Relaxed structures: Bi2InO4F

One point defect at a time was put into Bi2InO4F: O vacancy (4-fold site); O interstitial. The perfect cell has 24 atoms. Its lattice was held, and the atoms relaxed.

Bi2InO4F (C2/m), relaxed in HSE06 (our DFT code):
{"group": "C2/m", "cell": {"a": 10.706, "b": 3.419, "c": 6.841, "beta": 115.41}, "sites": [["Bi", "4i", 0.1977, 0, 0.7026], ["F", "2d", 0, 0.5, 0.5], ["In", "2a", 0, 0, 0], ["O", "4i", 0.1226, 0.5, 0.9694], ["O", "4i", 0.1762, 0, 0.3221]]}

Bi2InO4F (C2/m), relaxed in r2SCAN+D4 (our DFT code):
{"group": "C2/m", "cell": {"a": 10.586, "b": 3.415, "c": 6.779, "beta": 114.68}, "sites": [["Bi", "4i", 0.1951, 0, 0.7023], ["F", "2d", 0, 0.5, 0.5], ["In", "2a", 0, 0, 0], ["O", "4i", 0.1232, 0.5, 0.9648], ["O", "4i", 0.1741, 0, 0.3224]]}

Bi2InO4F (C2/m), relaxed in LDA (CP2K):
{"group": "C2/m", "cell": {"a": 10.511, "b": 3.404, "c": 6.718, "beta": 114.3}, "sites": [["Bi", "4i", 0.1928, 0, 0.7017], ["F", "2d", 0, 0.5, 0.5], ["In", "2a", 0, 0, 0], ["O", "4i", 0.1235, 0.5, 0.9617], ["O", "4i", 0.1731, 0, 0.3216]]}

A neutral O vacancy (4-fold site) in Bi2InO4F (C2/m), 24-atom cell, relaxed in HSE06 (our DFT code):
23
Lattice="-2.904 0 6.194 5.3531 5.1279 -0.027 -5.3531 5.1279 0.027" pbc="T T T"
O -1.398 1.657 0.143
In -0.03 3.381 0.064
In -0.03 6.875 0.064
O -1.398 8.599 0.143
O -1.473 5.128 0.347
Bi 2.374 5.128 1.779
Bi -3.014 3.586 1.881
Bi -3.014 6.67 1.881
O 0.943 3.36 2.005
O 0.943 6.896 2.005
F -1.244 1.565 3.059
F -1.358 5.128 3.1
F -1.244 8.691 3.059
O 1.483 5.128 4.064
Bi 0.083 3.384 4.226
Bi 0.083 6.872 4.226
O -3.85 3.453 4.27
O -3.85 6.803 4.27
Bi -5.347 5.128 4.556
O -1.52 1.617 5.986
O -1.619 5.128 6.042
In 2.385 5.128 6.033
O -1.52 8.639 5.986

A neutral O vacancy (4-fold site) in Bi2InO4F (C2/m), 24-atom cell, relaxed in PBEsol (our DFT code):
23
Lattice="-2.8271 0 6.1439 5.2971 5.1159 0.0133 -5.2971 5.1159 -0.0133" pbc="T T T"
In -0.018 3.392 0.043
In -0.018 6.84 0.043
O -1.41 1.675 0.194
O -1.41 8.557 0.194
O -1.449 5.116 0.31
Bi 2.41 5.116 1.816
Bi -2.958 3.545 1.856
Bi -2.958 6.686 1.856
O 0.934 3.365 1.992
O 0.934 6.867 1.992
F -1.282 1.6 3.034
F -1.282 8.631 3.034
F -1.331 5.116 3.06
O 1.527 5.116 4.109
O -3.756 3.433 4.196
O -3.756 6.799 4.196
Bi 0.072 3.394 4.262
Bi 0.072 6.838 4.262
Bi -5.284 5.116 4.449
O -1.42 1.648 5.881
O -1.477 5.116 5.933
O -1.42 8.583 5.881
In 2.432 5.116 6.103

A neutral O vacancy (4-fold site) in Bi2InO4F (C2/m), 24-atom cell, relaxed in r2SCAN (our DFT code):
23
Lattice="-2.862 0 6.1829 5.3221 5.1355 -0.0052 -5.3221 5.1355 0.0052" pbc="T T T"
In -0.024 3.393 0.055
In -0.024 6.878 0.055
O -1.403 1.664 0.167
O -1.403 8.607 0.167
O -1.452 5.136 0.327
Bi 2.393 5.136 1.796
Bi -2.989 3.577 1.88
Bi -2.989 6.694 1.88
O 0.931 3.37 2.004
O 0.931 6.901 2.004
F -1.257 1.573 3.054
F -1.335 5.136 3.084
F -1.257 8.698 3.054
O 1.5 5.136 4.093
O -3.792 3.444 4.245
O -3.792 6.827 4.245
Bi 0.074 3.399 4.253
Bi 0.074 6.872 4.253
Bi -5.307 5.136 4.515
O -1.469 1.632 5.95
O -1.469 8.639 5.95
O -1.544 5.136 5.998
In 2.406 5.136 6.072

A neutral O vacancy (4-fold site) in Bi2InO4F (C2/m), 24-atom cell, relaxed in r2SCAN+D4 (our DFT code):
23
Lattice="-2.8355 0 6.1574 5.2931 5.1221 0.0042 -5.2931 5.1221 -0.0042" pbc="T T T"
In -0.022 3.387 0.052
In -0.022 6.857 0.052
O -1.401 1.665 0.176
O -1.401 8.58 0.176
O -1.443 5.122 0.315
Bi 2.391 5.122 1.801
Bi -2.968 3.562 1.869
Bi -2.968 6.683 1.869
O 0.925 3.364 1.998
O 0.925 6.88 1.998
F -1.258 1.579 3.039
F -1.258 8.665 3.039
F -1.325 5.122 3.068
O 1.505 5.122 4.095
O -3.758 3.431 4.219
O -3.758 6.813 4.219
Bi 0.072 3.394 4.251
Bi 0.072 6.851 4.251
Bi -5.269 5.122 4.477
O -1.443 1.636 5.916
O -1.443 8.609 5.916
O -1.511 5.122 5.963
In 2.41 5.122 6.073

A neutral O vacancy (4-fold site) in Bi2InO4F (C2/m), 24-atom cell, relaxed in LDA (CP2K):
23
Lattice="-2.7926 0 6.11 5.2555 5.106 0.0239 -5.2555 5.106 -0.0239" pbc="T T T"
In -0.019 3.378 0.055
In -0.019 6.834 0.055
O -1.4 1.661 0.192
O -1.4 8.551 0.192
O -1.427 5.106 0.308
Bi 2.414 5.106 1.806
Bi -2.92 3.549 1.854
Bi -2.92 6.663 1.854
O 0.928 3.347 1.984
O 0.928 6.865 1.984
F -1.28 1.595 3.016
F -1.29 5.106 3.035
F -1.28 8.617 3.016
O 1.51 5.106 4.08
O -3.708 3.417 4.185
Bi 0.06 3.385 4.232
O -3.708 6.795 4.185
Bi 0.06 6.827 4.232
Bi -5.221 5.106 4.418
O -1.401 1.631 5.858
O -1.457 5.106 5.897
O -1.401 8.581 5.858
In 2.42 5.106 6.038

A neutral O interstitial in Bi2InO4F (C2/m), 24-atom cell, relaxed in HSE06 (our DFT code):
25
Lattice="-2.904 0 6.194 5.3531 5.1279 -0.027 -5.3531 5.1279 0.027" pbc="T T T"
In -0.039 3.478 0.004
In 0.017 6.871 0.148
O -1.432 1.735 0.223
O -1.378 5.236 0.189
O -1.399 8.535 0.162
Bi -3.041 6.891 1.747
Bi 2.396 5.162 1.834
Bi -2.957 3.508 1.885
O -4.39 5.161 1.919
O 0.924 3.498 1.951
O 1.029 6.887 1.984
F -1.073 8.666 2.924
F -1.342 5.142 3.035
F -1.488 1.765 3.116
O -4.106 6.834 3.918
O -3.898 3.478 4.249
O 1.467 5.161 4.188
Bi -0.034 3.507 4.341
O -2.801 7.284 4.318
Bi 0.017 6.857 4.373
Bi -5.443 5.033 4.454
O -1.551 1.782 5.953
O -1.435 5.133 6.005
O -1.334 8.718 5.971
In 2.4 5.148 6.16

A neutral O interstitial in Bi2InO4F (C2/m), 24-atom cell, relaxed in PBEsol (our DFT code):
25
Lattice="-2.8271 0 6.1439 5.2971 5.1159 0.0133 -5.2971 5.1159 -0.0133" pbc="T T T"
In -0.044 3.468 0.003
O -1.442 1.731 0.25
O -1.395 5.237 0.211
In 0.025 6.857 0.173
O -1.434 8.51 0.191
Bi -2.954 6.867 1.688
Bi -2.88 3.489 1.876
O 0.9 3.491 1.949
O -4.364 5.142 1.888
Bi 2.427 5.139 1.853
O 1.014 6.863 2.018
F -1.044 8.644 2.876
F -1.338 5.15 3.026
F -1.444 1.745 3.086
O -3.983 6.801 3.847
O -3.786 3.473 4.188
O 1.51 5.141 4.174
Bi -0.023 3.493 4.308
O -2.716 7.349 4.304
Bi -5.36 5.035 4.361
Bi -0.004 6.841 4.354
O -1.467 1.769 5.869
O -1.356 5.127 5.927
O -1.262 8.676 5.915
In 2.419 5.128 6.145

A neutral O interstitial in Bi2InO4F (C2/m), 24-atom cell, relaxed in r2SCAN (our DFT code):
25
Lattice="-2.862 0 6.1829 5.3221 5.1355 -0.0052 -5.3221 5.1355 0.0052" pbc="T T T"
In -0.042 3.483 0.006
In 0.025 6.886 0.149
O -1.435 1.737 0.237
O -1.386 5.252 0.199
O -1.415 8.545 0.173
Bi -2.993 6.896 1.725
Bi 2.409 5.163 1.85
Bi -2.917 3.507 1.89
O -4.374 5.166 1.909
O 0.904 3.503 1.96
O 1.021 6.89 2.004
F -1.032 8.664 2.898
F -1.343 5.17 3.043
F -1.469 1.755 3.109
O -4.053 6.825 3.895
O -3.831 3.486 4.227
O 1.496 5.165 4.192
Bi -0.024 3.504 4.332
O -2.757 7.365 4.309
Bi -5.402 5.041 4.418
Bi 0.016 6.863 4.365
O -1.508 1.782 5.928
O -1.401 5.149 5.983
O -1.304 8.716 5.963
In 2.409 5.153 6.173

A neutral O interstitial in Bi2InO4F (C2/m), 24-atom cell, relaxed in r2SCAN+D4 (our DFT code):
25
Lattice="-2.8355 0 6.1574 5.2931 5.1221 0.0042 -5.2931 5.1221 -0.0042" pbc="T T T"
In -0.045 3.474 0.009
O -1.43 1.733 0.241
O -1.387 5.24 0.199
In 0.027 6.87 0.151
O -1.416 8.522 0.173
Bi -2.966 6.878 1.712
Bi -2.892 3.497 1.882
Bi 2.405 5.147 1.851
O -4.353 5.153 1.9
O 0.895 3.494 1.959
O 1.017 6.869 2.007
F -1.014 8.632 2.874
F -1.332 5.169 3.026
F -1.453 1.746 3.096
O -4.023 6.806 3.878
O -3.792 3.48 4.203
O 1.504 5.15 4.179
Bi -0.024 3.494 4.317
Bi 0.02 6.844 4.346
O -2.731 7.355 4.288
Bi -5.367 5.029 4.387
O -1.484 1.777 5.899
O -1.289 8.688 5.944
O -1.383 5.137 5.957
In 2.406 5.14 6.158

A neutral O interstitial in Bi2InO4F (C2/m), 24-atom cell, relaxed in LDA (CP2K):
25
Lattice="-2.7926 0 6.11 5.2555 5.106 0.0239 -5.2555 5.106 -0.0239" pbc="T T T"
In -0.049 3.465 0.014
O -1.393 5.237 0.197
In 0.03 6.851 0.18
O -1.436 8.488 0.182
O -1.423 1.727 0.253
Bi -2.907 6.858 1.665
Bi -2.843 3.479 1.868
O 0.89 3.492 1.94
O -4.328 5.128 1.89
Bi 2.42 5.125 1.863
O 1.012 6.849 2.024
F -1.031 8.599 2.825
F -1.303 5.179 2.97
F -1.412 1.729 3.072
O -3.966 6.826 3.822
O -3.729 3.468 4.167
O 1.51 5.119 4.169
Bi -0.049 3.492 4.29
Bi -5.3 5.034 4.306
Bi 0.005 6.826 4.326
O -2.681 7.303 4.277
O -1.446 1.759 5.834
O -1.341 5.124 5.902
O -1.265 8.64 5.907
In 2.415 5.112 6.132
